Relaxed surfaces of ThNi2Si2 (I4/mmm)

Miller indices refer to the conventional cell with roughly a = 4.1 Å, c = 9.6 Å. A slab's termination, or an adsorbate's site, needn't be the most stable one. Unless it was free, the lattice is the bulk crystal's, which may come from another functional.

A (103) slab (6 Ni, 6 Si and 3 Th atoms), relaxed in RPBE:
15
Lattice="4.1092 0 0 -2.0546 7.8234 0 0 0 21.9465" pbc="T T F"
Ni 2.055 1.389 8.237
Si 0.001 6.891 8.231
Th 2.055 4.665 8.54
Si 0 2.308 8.665
Ni 2.055 7.73 8.962
Ni -0.002 6.026 10.459
Si 0.001 3.709 10.73
Th 2.055 1.348 10.973
Si 2.054 6.811 11.217
Ni 2.056 4.494 11.488
Ni -0.001 2.79 12.984
Si 0 0.389 13.281
Th 0 5.854 13.407
Ni 2.054 1.307 13.71
Si 2.054 3.628 13.716

A (103) slab with H added as an adsorbate (1 H, 12 Ni, 12 Si and 6 Th atoms), relaxed in RPBE with the first 16 atoms held:
31
Lattice="2.0546 7.8234 0 -8.2185 0 0 0 0 21.9465" pbc="T T F"
Ni -6.163 1.389 6.987
Ni -2.054 1.389 6.987
Si -4.109 6.891 6.981
Si 0.001 6.891 6.981
Th -6.163 4.665 7.29
Th -2.054 4.665 7.29
Si -4.109 2.308 7.415
Si 0 2.308 7.415
Ni -6.163 7.73 7.712
Ni -2.054 7.73 7.712
Ni -4.111 6.026 9.209
Ni -0.002 6.026 9.209
Si -4.108 3.709 9.48
Si 0.001 3.709 9.48
Th -6.164 1.348 9.723
Th -2.055 1.348 9.723
Si -6.164 6.81 9.97
Si -2.056 6.814 9.972
Ni -6.162 4.489 10.246
Ni -2.055 4.498 10.244
Ni -4.112 2.828 11.751
Ni 0.008 2.818 11.754
Si -4.111 0.434 12.019
Si 0.005 0.417 12.025
Th -4.107 5.897 12.176
Th 0 5.892 12.171
Si -2.051 3.602 12.392
Ni -6.163 1.338 12.461
Ni -2.052 1.31 12.498
Si -6.163 3.672 12.489
H -2.052 5.005 13.329

A (103) slab with H added as an adsorbate (1 H, 12 Ni, 12 Si and 6 Th atoms), relaxed in RPBE with the first 16 atoms held:
31
Lattice="2.0546 7.8234 0 -8.2185 0 0 0 0 21.9465" pbc="T T F"
Ni -6.163 1.389 6.987
Ni -2.054 1.389 6.987
Si -4.109 6.891 6.981
Si 0.001 6.891 6.981
Th -6.163 4.665 7.29
Th -2.054 4.665 7.29
Si -4.109 2.308 7.415
Si 0 2.308 7.415
Ni -6.163 7.73 7.712
Ni -2.054 7.73 7.712
Ni -4.111 6.026 9.209
Ni -0.002 6.026 9.209
Si -4.108 3.709 9.48
Si 0.001 3.709 9.48
Th -6.164 1.348 9.723
Th -2.055 1.348 9.723
Si -6.164 6.798 9.974
Si -2.056 6.823 9.954
Ni -2.051 4.51 10.238
Ni -6.167 4.47 10.255
Ni 0.008 2.818 11.742
Ni -4.115 2.853 11.745
Si 0.006 0.411 12.039
Si -4.112 0.461 12.037
Th -4.093 5.899 12.175
Th -0.015 5.9 12.176
Ni -6.163 1.347 12.441
Ni -2.051 1.325 12.43
Si -2.048 3.635 12.45
Si -6.167 3.677 12.5
H -2.055 6.79 12.977

A (103) slab with CO added as an adsorbate (1 C, 12 Ni, 1 O, 12 Si and 6 Th atoms), relaxed in RPBE with the first 16 atoms held:
32
Lattice="2.0546 7.8234 0 -8.2185 0 0 0 0 21.9465" pbc="T T F"
Ni -6.163 1.389 6.987
Ni -2.054 1.389 6.987
Si -4.109 6.891 6.981
Si 0.001 6.891 6.981
Th -6.163 4.665 7.29
Th -2.054 4.665 7.29
Si -4.109 2.308 7.415
Si 0 2.308 7.415
Ni -6.163 7.73 7.712
Ni -2.054 7.73 7.712
Ni -4.111 6.026 9.209
Ni -0.002 6.026 9.209
Si -4.108 3.709 9.48
Si 0.001 3.709 9.48
Th -6.164 1.348 9.723
Th -2.055 1.348 9.723
Si -6.17 6.826 9.966
Si -2.051 6.808 9.968
Ni -6.164 4.511 10.226
Ni -2.053 4.467 10.272
Ni -4.093 2.797 11.706
Ni -0.014 2.793 11.71
Si -4.078 0.42 11.995
Si -0.03 0.42 12.001
Th -4.104 5.857 12.156
Th -0.004 5.861 12.179
Ni -6.162 1.306 12.432
Si -6.163 3.627 12.447
Si -2.053 3.58 12.501
Ni -2.055 1.234 12.841
C -2.058 1.089 14.618
O -2.059 0.98 15.775

A (103) slab (12 Ni, 12 Si and 6 Th atoms), relaxed in RPBE with the first 16 atoms held:
30
Lattice="2.0546 7.8234 0 -8.2185 0 0 0 0 21.9465" pbc="T T F"
Ni -6.163 1.389 6.987
Ni -2.054 1.389 6.987
Si -4.109 6.891 6.981
Si 0.001 6.891 6.981
Th -6.163 4.665 7.29
Th -2.054 4.665 7.29
Si -4.109 2.308 7.415
Si 0 2.308 7.415
Ni -6.163 7.73 7.712
Ni -2.054 7.73 7.712
Ni -4.111 6.026 9.209
Ni -0.002 6.026 9.209
Si -4.108 3.709 9.48
Si 0.001 3.709 9.48
Th -6.164 1.348 9.723
Th -2.055 1.348 9.723
Si -6.165 6.811 9.966
Si -2.056 6.811 9.966
Ni -6.163 4.493 10.239
Ni -2.054 4.492 10.24
Ni -4.107 2.792 11.735
Ni 0.001 2.792 11.735
Si -4.109 0.394 12.032
Si 0.001 0.393 12.033
Th -4.108 5.853 12.158
Th 0 5.852 12.157
Ni -6.163 1.308 12.461
Ni -2.054 1.306 12.464
Si -6.162 3.63 12.47
Si -2.053 3.628 12.472
